Relaxed structures from a DFT study of F on O's site in a stack of amorphous Ta2O5 between TiN(001) electrodes with 5.2 more O per nm²

They can include metastable forms and reference structures, such as a clean host or a free molecule. Learned potentials proposed many of the starting structures, and made any amorphous part.

A periodic cell (FN65O111Ta40Ti65), relaxed in r2SCAN:
282
Lattice="10.79 0 0 0 10.79 0 -1.1909 1.031 29.9205" pbc="T T T"
Ti 9.657 1.361 0.033
Ti 4.659 4.617 0.016
Ti 10.456 7.916 0.035
Ti 7.146 2.934 0.135
Ti 0.617 3.802 0.106
Ti 6.362 7.152 0.1
Ti 1.348 10.448 0.13
N 2.622 4.223 0.225
N 8.416 7.524 0.248
N 7.575 0.883 0.304
N 0.985 1.74 0.284
N 5.065 2.539 0.271
N 9.237 3.356 0.305
N 6.784 5.021 0.298
N 0.107 5.896 0.251
N 4.235 6.751 0.265
N 1.811 8.398 0.285
N 5.952 9.228 0.28
N 10.078 10.033 0.289
N 3.427 0.108 0.381
Ti 5.517 0.496 0.397
N 5.515 0.494 2.338
N 9.67 1.321 2.327
N 7.165 2.973 2.311
N 0.538 3.818 2.292
Ti 2.613 4.222 2.328
N 4.678 4.647 2.299
Ti 6.771 5.066 2.332
N 8.834 5.465 2.323
Ti 0.111 5.89 2.318
N 2.188 6.301 2.308
Ti 4.245 6.711 2.312
N 6.34 7.122 2.296
Ti 8.421 7.533 2.336
N 10.492 7.954 2.298
Ti 1.8 8.364 2.333
N 3.854 8.794 2.33
N 8.005 9.613 2.318
Ti 10.079 10.029 2.343
N 1.351 10.448 2.306
Ti 3.392 0.085 2.394
Ti 7.638 0.896 2.39
Ti 0.962 1.746 2.354
N 3.02 2.161 2.382
Ti 5.048 2.607 2.376
Ti 9.25 3.406 2.351
Ti 5.925 9.16 2.376
Ti 5.521 0.491 4.427
Ti 0.524 3.826 4.448
N 2.607 4.232 4.436
Ti 4.682 4.647 4.45
N 0.108 5.887 4.434
N 4.265 6.714 4.447
Ti 6.344 7.128 4.436
N 1.771 8.375 4.436
Ti 1.353 10.445 4.442
N 7.59 0.907 4.488
Ti 9.653 1.33 4.468
N 0.942 1.739 4.457
Ti 3.026 2.159 4.526
N 5.098 2.573 4.479
Ti 7.168 2.989 4.465
N 9.243 3.401 4.467
N 6.754 5.057 4.477
Ti 8.826 5.469 4.456
Ti 2.183 6.301 4.473
N 8.409 7.542 4.457
Ti 10.478 7.949 4.466
Ti 3.852 8.786 4.482
N 5.928 9.201 4.468
Ti 8.002 9.619 4.463
N 10.069 10.039 4.458
N 3.434 10.865 4.481
Ti 2.623 4.241 6.548
Ti 0.069 5.881 6.542
Ti 1.768 8.392 6.53
N 5.518 0.496 6.595
Ti 7.597 0.906 6.592
N 9.649 1.332 6.63
Ti 0.907 1.715 6.557
N 3.025 2.151 6.631
Ti 5.141 2.588 6.59
N 7.174 2.994 6.646
Ti 9.215 3.414 6.593
N 0.523 3.816 6.584
N 4.69 4.638 6.612
Ti 6.756 5.079 6.624
N 8.814 5.48 6.599
N 2.185 6.301 6.597
Ti 4.305 6.689 6.558
N 6.335 7.128 6.602
Ti 8.37 7.532 6.592
N 10.472 7.966 6.591
N 3.85 8.78 6.587
Ti 5.937 9.206 6.58
N 7.999 9.626 6.619
Ti 10.062 10.058 6.562
N 1.352 10.452 6.587
Ti 3.439 10.86 6.567
N 0.963 1.726 8.607
Ti 3.013 2.148 8.618
N 9.256 3.439 8.63
N 2.608 4.217 8.584
N 0.089 5.894 8.61
N 8.383 7.544 8.645
N 1.749 8.365 8.572
N 5.912 9.205 8.593
N 3.43 10.877 8.641
N 7.594 0.917 8.704
N 5.11 2.559 8.679
N 6.742 5.09 8.734
Ti 2.185 6.285 8.738
N 4.257 6.686 8.652
Ti -0.27 7.979 8.71
Ti 3.815 8.744 8.717
N 10.064 10.07 8.656
Ti 0.519 3.847 8.773
Ti 7.209 3.012 8.911
Ti 7.998 9.633 8.938
Ti 1.336 10.459 8.924
Ti 5.519 0.481 8.968
Ti 9.693 1.326 8.954
Ti 4.621 4.595 9.034
Ti 6.278 7.153 9.046
Ti 8.837 5.554 9.108
O 3.631 8.825 10.536
O 0.611 3.751 10.566
O -0.307 8.013 10.568
O 7.49 3.162 10.734
O 2.156 6.142 10.653
O 7.762 9.546 10.744
O 1.596 10.468 10.686
O 5.253 11.018 10.709
O 10.002 1.499 10.785
O 4.279 4.279 10.794
O 6.152 7.483 10.807
O 8.984 5.857 10.896
O 3.204 1.727 11.227
Ta 3.436 10.468 11.393
Ta 0.17 2.584 12.005
Ta 9.818 7.249 12.071
Ta 6.678 8.834 12.166
Ta 3.907 3.108 12.335
Ta 2.155 5.712 12.401
O 5.718 2.742 12.528
Ta 7.511 3.483 12.585
O 9.526 3.492 12.706
O 1.939 3.734 12.669
O 4.752 9.541 12.682
O 8.134 7.796 12.834
O 0.344 6.094 12.856
O 2.909 7.292 13.026
O -0.127 8.813 12.971
O 0.784 1.153 13.133
O 6.917 5.144 13.195
O 2.553 10.08 13.178
O 7.06 10.399 13.247
O 4.047 5.011 13.309
O 5.605 7.603 13.66
Ta 0.601 10.185 13.948
O 3.728 2.133 14.116
O 7.729 2.298 14.056
Ta 3.736 8.628 14.109
O 9.512 10.825 14.148
Ta 5.531 5.813 14.432
Ta 7.831 0.536 14.703
O 1.719 8.579 14.876
O 5.504 3.998 15.359
O 4.153 6.865 15.48
O 4.215 9.766 15.596
O 5.931 1.066 15.725
Ta 4.48 2.495 15.748
O 9.667 7.874 15.73
O 6.987 6.253 15.801
O 7.199 9.722 15.807
O 0.443 10.384 15.914
O 1.108 5.903 15.994
O 0.515 2.638 16.436
Ta 0.799 7.673 16.353
O 8.84 1.087 16.506
O 2.959 3.437 16.451
Ta 7.929 8.025 16.498
Ta 5.491 10.194 16.971
Ta 0.078 1.014 17.123
O 5.833 8.331 17.206
Ta 1.416 4.3 17.275
O 2.483 8.048 17.288
O 4.239 1.402 17.52
O 7.493 3.265 17.493
Ta 3.938 6.844 17.522
F -0.447 4.729 17.627
O 5.216 5.338 17.557
Ta 7.03 5.092 17.694
O 8.275 6.585 17.87
O 2.663 5.553 18.034
O 8.578 8.988 17.955
O 1.671 0.638 18.124
O 0.109 7.676 18.184
O 6.729 11.113 18.249
Ta 8.053 1.613 18.301
O 4.153 9.904 18.626
O 9.856 1.122 18.754
O 1.336 3.5 19.004
Ta 3.318 0.783 19.077
O 4.518 7.407 19.206
Ta 9.368 7.727 19.308
O 6.997 5.109 19.528
O 8.017 2.382 20.073
O 7.445 7.968 20.177
O 4.747 1.111 20.403
O 9.229 6.219 20.392
Ta 3.748 8.681 20.386
O 2.16 1.688 20.557
O 2.519 10.192 20.626
O 9.764 8.989 20.736
Ta 1.39 3.416 20.924
O 2.659 4.734 20.988
Ta 7.294 6.268 21.143
O 2.791 7.401 21.245
O 7.181 10.583 21.246
O -0.463 3.511 21.29
O 5.407 6.038 21.422
O 4.916 9.2 21.686
Ta 8.486 3.051 21.797
Ta 8.245 9.16 21.852
Ta 5.702 0.761 22.038
O 7.908 4.74 22.228
Ta 3.692 5.873 22.256
Ta 2.178 11.376 22.313
O 6.679 2.257 22.361
O 7.644 7.533 22.634
O 1.887 2.628 22.803
O 3.952 1.351 22.946
O 0.521 11.173 23.001
O 4.123 4.314 23.23
O 1.831 5.869 23.184
O 9.153 2.108 23.285
O 8.971 10.032 23.324
O 2.832 9.851 23.387
O 4.301 7.237 23.507
O 5.818 10.377 23.654
Ta 4.441 9.083 23.871
Ta 3.339 2.898 24.309
Ta 9.707 11.482 24.434
Ta 1.318 5.848 24.917
O 0.47 7.595 25.008
O 2.261 4.08 25.211
O 5.036 3.049 25.348
O -0.338 5.025 25.403
O 2.929 1.388 25.526
O 0.292 1.37 25.55
O 8.361 1.211 25.742
O 4.418 8.762 25.71
O 7.821 4.226 25.892
O 9.572 9.983 25.88
O 5.498 5.943 26.016
O 2.648 6.662 25.987
O 1.318 9.817 26.301
Ta 6.044 4.179 26.395
O 9.216 7.195 26.424
Ta -0.078 8.537 26.542
Ta 9.128 5.402 26.741
Ta 4.276 7.129 26.802
Ta 1.681 11.636 26.831
Ta 8.811 11.179 27.432
O 1.94 2.498 28.009
O 0.819 7.625 28.038
O 7.626 5.991 28.062
O 7.093 10.7 28.105
O -0.047 11.465 28.118
O 8.556 2.186 28.185
O 5.832 3.744 28.151
O -0.63 4.834 28.171
O 3.669 5.857 28.17
O 5.058 8.12 28.204
O 9.384 9.248 28.159
O 2.74 10.549 28.175
Ti 1.863 3.058 29.692
Ti 7.616 6.394 29.778
Ti 1.017 7.417 29.82
Ti 2.693 9.932 29.835
Ti 6.787 10.665 29.915

A periodic cell (FN65O111Ta40Ti65), relaxed in r2SCAN:
282
Lattice="10.79 0 0 0 10.79 0 -1.1909 1.031 29.9205" pbc="T T T"
Ti 9.657 1.361 0.05
Ti 10.455 7.916 0.037
Ti 7.978 9.633 0
Ti 7.141 2.924 0.109
Ti 0.611 3.799 0.116
Ti 6.362 7.157 0.111
Ti 1.345 10.447 0.135
N 2.625 4.223 0.229
N 7.573 0.882 0.311
N 0.978 1.738 0.302
N 5.071 2.539 0.273
N 9.236 3.353 0.313
N 6.781 5.019 0.297
N 0.105 5.893 0.261
N 4.237 6.743 0.265
N 8.417 7.523 0.254
N 1.807 8.395 0.292
N 5.951 9.227 0.289
N 10.075 10.029 0.301
N 3.425 0.105 0.394
Ti 5.515 0.489 0.401
N 5.515 0.49 2.342
N 9.669 1.317 2.337
N 7.165 2.969 2.317
N 0.539 3.813 2.302
Ti 2.621 4.219 2.329
N 4.681 4.642 2.307
Ti 6.768 5.057 2.332
N 8.834 5.46 2.327
Ti 0.112 5.885 2.324
N 2.19 6.295 2.312
Ti 4.247 6.701 2.315
N 6.341 7.116 2.3
Ti 8.423 7.526 2.34
N 10.492 7.949 2.304
Ti 1.8 8.359 2.337
N 3.855 8.787 2.336
N 8.005 9.609 2.325
N 1.351 10.443 2.315
Ti 7.635 0.896 2.396
Ti 0.961 1.742 2.364
N 3.022 2.158 2.384
Ti 5.055 2.607 2.378
Ti 9.245 3.404 2.357
Ti 5.926 9.157 2.381
Ti 10.078 10.022 2.351
Ti 3.393 10.87 2.4
Ti 5.522 0.483 4.431
N 2.61 4.225 4.439
N 0.11 5.879 4.438
N 4.268 6.706 4.448
Ti 6.346 7.121 4.439
N 1.773 8.367 4.44
Ti 1.355 10.438 4.449
N 7.592 0.901 4.492
Ti 9.655 1.324 4.476
N 0.944 1.732 4.464
Ti 3.029 2.154 4.529
N 5.101 2.565 4.482
Ti 7.171 2.982 4.474
N 9.245 3.394 4.472
Ti 0.527 3.819 4.455
Ti 4.684 4.64 4.463
N 6.756 5.05 4.479
Ti 8.828 5.461 4.459
Ti 2.186 6.292 4.477
N 8.412 7.535 4.46
Ti 10.48 7.941 4.471
Ti 3.853 8.777 4.486
N 5.93 9.194 4.471
Ti 8.004 9.612 4.468
N 10.071 10.031 4.463
N 3.436 10.858 4.486
Ti 0.073 5.872 6.544
Ti 1.77 8.384 6.532
N 5.522 0.487 6.601
Ti 7.599 0.899 6.594
N 9.653 1.323 6.639
Ti 0.916 1.704 6.564
N 3.03 2.141 6.637
Ti 5.143 2.575 6.596
Ti 9.222 3.408 6.597
N 0.528 3.806 6.59
Ti 2.623 4.227 6.553
N 4.694 4.628 6.626
Ti 6.763 5.067 6.623
N 8.819 5.471 6.6
N 2.188 6.291 6.598
Ti 4.308 6.679 6.557
N 6.338 7.118 6.607
Ti 8.376 7.52 6.593
N 10.475 7.956 6.593
N 3.853 8.771 6.588
Ti 5.942 9.199 6.58
N 8.003 9.617 6.622
Ti 10.066 10.047 6.564
N 1.356 10.442 6.593
Ti 3.442 10.852 6.571
N 7.178 2.984 6.652
N 0.97 1.714 8.613
Ti 3.02 2.132 8.633
N 9.265 3.43 8.633
N 2.611 4.207 8.585
N 0.095 5.882 8.613
N 4.262 6.676 8.649
N 8.388 7.531 8.643
N 1.753 8.355 8.573
N 5.916 9.194 8.592
N 3.435 10.861 8.646
N 7.598 0.905 8.707
N 5.118 2.546 8.685
N 6.746 5.078 8.734
Ti 2.187 6.277 8.732
Ti -0.267 7.967 8.71
Ti 3.821 8.732 8.705
N 10.069 10.057 8.658
Ti 0.526 3.836 8.775
Ti 9.695 1.313 8.934
Ti 7.214 3 8.913
Ti 8.005 9.62 8.931
Ti 1.34 10.445 8.926
Ti 5.527 0.466 8.969
Ti 4.629 4.594 8.997
Ti 6.286 7.137 9.025
Ti 8.844 5.54 9.113
O 3.635 8.801 10.534
O 0.641 3.741 10.577
O 2.165 6.145 10.649
O -0.305 7.994 10.567
O 7.519 3.153 10.736
O 7.774 9.52 10.735
O 1.604 10.451 10.691
O 5.261 10.992 10.712
O 10 1.484 10.78
O 4.276 4.284 10.784
O 6.157 7.458 10.794
O 8.992 5.832 10.895
O 3.219 1.711 11.172
Ta 3.447 10.434 11.387
Ta 0.18 2.551 11.986
Ta 9.838 7.229 12.076
Ta 6.685 8.793 12.143
Ta 3.923 3.09 12.274
Ta 2.162 5.684 12.387
O 5.741 2.759 12.51
Ta 7.542 3.461 12.586
O 9.557 3.47 12.716
O 1.989 3.705 12.678
O 4.764 9.5 12.675
O 0.353 6.036 12.846
O 8.148 7.775 12.828
O -0.094 8.746 12.986
O 0.8 1.122 13.117
O 2.879 7.259 13.059
O 6.96 5.127 13.219
O 2.558 10.021 13.175
O 7.056 10.383 13.208
O 4.089 4.997 13.324
O 5.616 7.563 13.63
Ta 0.636 10.157 13.94
O 3.811 2.029 14.039
O 7.758 2.227 14.02
Ta 3.768 8.586 14.111
O 9.524 10.735 14.13
Ta 5.545 5.779 14.417
Ta 7.849 11.244 14.67
O 1.678 8.531 14.949
O 5.629 3.962 15.36
O 4.174 6.892 15.463
Ta 4.614 2.413 15.634
O 4.209 9.782 15.553
O 5.998 1.031 15.71
O 7.011 6.312 15.809
O 9.71 7.935 15.77
O 7.204 9.658 15.769
O 0.549 10.564 15.842
O 3.08 3.607 16.077
O 0.949 5.8 16.207
Ta 0.806 7.642 16.45
O 8.871 1.061 16.506
Ta 7.961 8.039 16.476
O 0.488 2.789 16.688
Ta 5.356 10.261 17.038
Ta 0.047 1.06 17.135
Ta 1.808 4.274 17.176
O 5.709 8.379 17.231
O 4.121 1.414 17.339
O 2.497 7.995 17.332
O 7.61 3.307 17.462
O 5.263 5.416 17.536
Ta 4.099 6.977 17.534
Ta 7.08 5.12 17.68
O 8.387 6.537 17.843
O 2.833 5.561 18.045
O 8.492 8.982 17.987
O 0.082 7.801 18.245
O 6.682 11.156 18.208
O 1.522 11.299 18.216
Ta 8.035 1.633 18.3
O 4.062 10.095 18.598
O 2.332 3.008 18.703
O 9.829 1.163 18.781
F 0.369 4.538 18.788
Ta 3.12 1.077 19.11
O 4.518 7.542 19.254
Ta 9.313 7.78 19.373
O 7.007 5.12 19.505
O 7.962 2.403 20.047
O 7.374 7.942 20.145
O 4.643 1.299 20.323
Ta 1.22 3.576 20.335
Ta 3.605 8.834 20.325
O 9.199 6.269 20.438
O 2.488 10.421 20.628
O 1.955 1.873 20.771
O 9.629 9.052 20.799
O 2.36 4.787 20.995
O 7.067 10.614 21.118
O -0.465 3.418 21.151
Ta 7.21 6.278 21.154
O 2.721 7.47 21.166
O 5.333 5.97 21.374
O 4.789 9.307 21.618
Ta 8.473 3.055 21.788
Ta 8.073 9.23 21.868
Ta 5.613 0.854 21.956
O 7.925 4.754 22.203
Ta 3.59 5.916 22.212
O 6.681 2.284 22.313
Ta 2.068 11.484 22.463
O 7.452 7.575 22.62
O 3.999 1.413 22.929
O 3.984 4.327 23.145
O 0.404 11.038 23.052
O 1.835 5.962 23.245
O 9.167 2.157 23.284
O 1.817 2.408 23.324
O 8.782 10.113 23.331
O 4.259 7.282 23.396
O 2.838 9.955 23.47
O 5.854 10.377 23.524
Ta 4.46 9.126 23.806
Ta 3.334 2.943 24.386
Ta 9.684 11.492 24.432
Ta 1.38 5.918 24.991
O 0.453 7.628 25.022
O 5.159 3.056 25.282
O 2.437 4.247 25.35
O -0.251 5.05 25.467
O 0.301 1.357 25.552
O 4.603 8.748 25.632
O 3.012 1.459 25.688
O 8.356 1.245 25.762
O 7.872 4.259 25.876
O 9.559 9.998 25.871
O 5.502 5.927 25.988
O 2.664 6.875 26.028
O 1.319 9.833 26.325
Ta 6.091 4.179 26.379
O 9.209 7.211 26.424
Ta -0.08 8.567 26.553
Ta 9.157 5.423 26.748
Ta 4.341 7.174 26.782
Ta 1.677 11.662 26.853
Ta 8.801 11.195 27.436
O 1.893 2.52 28.046
O 5.845 3.733 28.14
O 3.7 5.866 28.144
O 7.633 5.993 28.068
O 0.791 7.618 28.05
O 7.085 10.71 28.113
O -0.065 11.471 28.137
O 8.55 2.194 28.201
O -0.631 4.833 28.196
O 5.063 8.159 28.207
O 9.373 9.259 28.161
O 2.729 10.548 28.196
Ti 1.856 3.068 29.725
Ti 7.616 6.391 29.784
Ti 1.011 7.406 29.823
Ti 2.689 9.926 29.844
Ti 3.479 5.659 29.894

A periodic cell (FN65O111Ta40Ti65), relaxed in r2SCAN:
282
Lattice="10.79 0 0 0 10.79 0 -1.1909 1.031 29.9205" pbc="T T T"
Ti 9.658 1.363 0.045
Ti 4.657 4.618 0.001
Ti 10.452 7.907 0.039
Ti 7.972 9.634 0.013
Ti 0.616 3.805 0.111
Ti 6.358 7.15 0.087
Ti 1.349 10.445 0.134
Ti 7.144 2.932 0.153
N 2.623 4.222 0.223
N 0.106 5.892 0.243
N 8.413 7.515 0.244
N 7.574 0.882 0.309
N 0.984 1.74 0.29
N 5.064 2.54 0.272
N 9.239 3.358 0.306
N 6.78 5.023 0.289
N 4.232 6.746 0.263
N 1.812 8.396 0.285
N 5.946 9.229 0.279
N 10.077 10.03 0.289
N 3.428 0.105 0.381
Ti 5.516 0.495 0.398
N 5.516 0.49 2.338
N 9.672 1.317 2.329
N 7.166 2.971 2.313
N 0.541 3.815 2.291
Ti 2.617 4.221 2.327
N 4.68 4.643 2.297
Ti 6.769 5.065 2.332
N 8.835 5.461 2.317
Ti 0.113 5.886 2.318
N 2.19 6.297 2.306
Ti 4.247 6.706 2.308
N 6.34 7.118 2.293
Ti 8.421 7.525 2.332
N 10.493 7.949 2.295
Ti 1.805 8.358 2.331
N 3.856 8.789 2.332
N 8.005 9.608 2.315
Ti 10.082 10.023 2.343
N 1.353 10.443 2.308
Ti 7.639 0.891 2.393
Ti 0.965 1.743 2.355
N 3.022 2.157 2.38
Ti 5.048 2.605 2.378
Ti 9.253 3.405 2.353
Ti 5.923 9.154 2.375
Ti 3.395 10.869 2.395
Ti 5.525 0.484 4.426
Ti 0.53 3.82 4.446
N 2.612 4.225 4.435
N 0.113 5.88 4.433
N 4.27 6.707 4.444
Ti 6.349 7.121 4.435
N 1.775 8.368 4.436
Ti 1.357 10.437 4.441
N 7.595 0.9 4.489
Ti 9.658 1.322 4.469
N 0.947 1.731 4.458
Ti 3.031 2.152 4.525
N 5.103 2.565 4.479
Ti 7.174 2.983 4.462
N 9.248 3.394 4.467
Ti 4.686 4.641 4.453
N 6.759 5.051 4.475
Ti 8.831 5.462 4.452
Ti 2.188 6.295 4.472
N 8.414 7.535 4.454
Ti 10.482 7.941 4.463
Ti 3.856 8.778 4.483
N 5.933 9.194 4.466
Ti 8.007 9.611 4.459
N 10.074 10.031 4.457
N 3.438 10.858 4.48
Ti 2.627 4.23 6.547
Ti 0.076 5.872 6.54
Ti 1.772 8.383 6.529
N 5.526 0.486 6.594
Ti 7.604 0.896 6.593
N 9.657 1.322 6.631
Ti 0.918 1.702 6.558
N 3.033 2.141 6.632
Ti 5.149 2.575 6.59
N 7.182 2.984 6.645
Ti 9.225 3.406 6.593
N 0.531 3.806 6.583
N 4.698 4.628 6.617
Ti 6.767 5.069 6.62
N 8.822 5.471 6.589
N 2.192 6.292 6.595
Ti 4.311 6.68 6.554
N 6.343 7.118 6.601
Ti 8.38 7.521 6.592
N 10.478 7.956 6.59
N 3.857 8.77 6.585
Ti 5.948 9.198 6.578
N 8.007 9.616 6.615
Ti 10.068 10.046 6.561
N 1.359 10.441 6.586
Ti 3.446 10.851 6.566
N 0.975 1.711 8.606
Ti 3.024 2.13 8.623
N 9.271 3.428 8.626
N 2.617 4.207 8.578
N 0.1 5.882 8.609
N 4.267 6.675 8.646
N 8.394 7.532 8.643
N 1.757 8.355 8.571
N 5.922 9.194 8.592
N 3.441 10.862 8.634
N 7.603 0.904 8.704
N 5.123 2.545 8.679
N 6.75 5.077 8.728
Ti 2.192 6.277 8.739
Ti -0.264 7.969 8.718
Ti 3.827 8.733 8.705
N 10.073 10.056 8.656
Ti 0.533 3.835 8.773
Ti 9.703 1.312 8.941
Ti 7.22 3.002 8.914
Ti 1.349 10.444 8.93
Ti 5.529 0.465 8.972
Ti 4.633 4.591 8.998
Ti 6.291 7.136 9.033
Ti 8.006 9.618 8.951
Ti 8.852 5.54 9.13
O 3.642 8.803 10.533
O 0.657 3.73 10.568
O 2.175 6.14 10.649
O -0.299 7.993 10.571
O 7.53 3.16 10.728
O 7.774 9.515 10.747
O 1.619 10.447 10.691
O 5.262 10.991 10.713
O 10.012 1.485 10.773
O 4.286 4.277 10.78
O 6.171 7.45 10.797
O 9.005 5.827 10.894
O 3.231 1.699 11.182
Ta 3.457 10.426 11.408
Ta 0.205 2.545 11.989
Ta 9.868 7.238 12.1
Ta 6.696 8.775 12.172
Ta 3.947 3.081 12.276
Ta 2.174 5.664 12.388
O 5.765 2.749 12.508
Ta 7.565 3.462 12.584
O 9.584 3.475 12.702
O 2.001 3.683 12.671
O 4.776 9.476 12.677
O 0.366 6.008 12.843
O 8.166 7.755 12.839
O -0.065 8.713 13.015
O 0.792 1.091 13.101
O 2.881 7.232 13.075
O 6.977 5.116 13.227
O 2.575 10.002 13.193
O 7.079 10.349 13.245
O 4.108 4.974 13.331
O 5.633 7.538 13.634
O 3.818 2.011 14.026
O 7.811 2.202 13.986
Ta 0.667 10.148 13.979
Ta 3.785 8.555 14.126
O 9.545 10.668 14.184
Ta 5.558 5.751 14.45
Ta 7.878 11.244 14.696
O 1.693 8.517 15.001
O 5.666 3.937 15.347
O 4.203 6.869 15.476
O 4.284 9.728 15.548
Ta 4.606 2.406 15.623
O 6.053 1.035 15.695
O 7.07 6.298 15.82
O 9.772 7.889 15.817
O 7.251 9.661 15.821
O 0.644 10.717 15.818
O 3.129 3.578 16.154
O 1.044 5.729 16.419
O 8.907 1.116 16.524
Ta 0.876 7.547 16.52
Ta 8.018 8.019 16.492
O 0.548 2.833 16.91
Ta 5.428 10.261 17.017
Ta 0.08 1.091 17.2
O 4.181 1.23 17.233
O 5.772 8.347 17.244
O 2.565 7.993 17.373
O 7.647 3.322 17.521
Ta 2.008 4.159 17.517
O 5.307 5.414 17.507
Ta 4.177 7.007 17.573
Ta 7.115 5.127 17.705
O 8.425 6.541 17.881
O 8.556 8.975 18.006
O 2.947 5.6 18.184
O 6.726 11.163 18.24
O 1.567 11.269 18.228
Ta 8.074 1.63 18.345
O 0.14 7.769 18.305
O 2.931 2.905 18.644
O 4.151 10.059 18.623
O 9.815 1.051 18.828
Ta 3.178 1.07 19.039
F 0.746 4.137 19.24
O 4.595 7.554 19.308
Ta 9.359 7.793 19.388
O 6.993 5.17 19.537
O 7.985 2.412 20.112
O 7.417 8.021 20.188
Ta 3.651 8.859 20.332
O 4.587 1.221 20.42
O 9.19 6.286 20.483
O 1.737 1.853 20.598
O 2.443 10.396 20.654
O 9.706 9.066 20.807
O 2.647 4.748 20.939
Ta 1.25 3.567 21.22
Ta 7.237 6.321 21.168
O 2.736 7.5 21.161
O 7.069 10.644 21.267
O 5.345 6.078 21.419
O -0.621 3.641 21.468
O 4.776 9.347 21.685
Ta 8.342 3.096 21.866
Ta 8.146 9.228 21.874
Ta 5.561 0.806 22.024
Ta 3.611 5.946 22.173
O 7.762 4.795 22.283
Ta 2.035 11.499 22.311
O 6.529 2.311 22.364
O 7.526 7.61 22.653
O 3.801 1.487 22.936
O 1.749 2.773 22.913
O 0.386 11.272 23.013
O 1.677 5.801 23.083
O 4.041 4.42 23.24
O 8.993 2.143 23.351
O 2.684 9.964 23.388
O 8.851 10.085 23.363
O 4.124 7.332 23.451
O 5.64 10.483 23.673
Ta 4.276 9.166 23.868
Ta 3.38 2.986 24.365
Ta 9.626 11.519 24.466
Ta 1.271 5.855 24.859
O 0.451 7.614 24.992
O 2.239 4.125 25.24
O 5.04 3.16 25.386
O -0.362 5.038 25.381
O 2.909 1.454 25.545
O 0.241 1.399 25.573
O 4.298 8.813 25.701
O 8.3 1.218 25.793
O 7.814 4.253 25.892
O 2.627 6.656 25.925
O 9.551 10 25.891
O 5.495 6.04 26.016
O 1.306 9.846 26.277
Ta 6.056 4.288 26.445
O 9.225 7.205 26.447
Ta -0.075 8.559 26.537
Ta 9.131 5.415 26.753
Ta 4.215 7.171 26.786
Ta 1.651 11.669 26.824
Ta 8.796 11.176 27.463
O 1.919 2.512 28.019
O 7.593 5.963 28.041
O 0.836 7.648 28.026
O 3.644 5.874 28.15
O 7.079 10.693 28.123
O -0.053 11.465 28.132
O 8.554 2.191 28.201
O 5.832 3.763 28.17
O -0.625 4.838 28.171
O 5.017 8.15 28.194
O 9.386 9.246 28.164
O 2.717 10.561 28.164
Ti 1.858 3.062 29.704
Ti 7.607 6.385 29.772
Ti 1.02 7.421 29.811
Ti 2.692 9.94 29.817
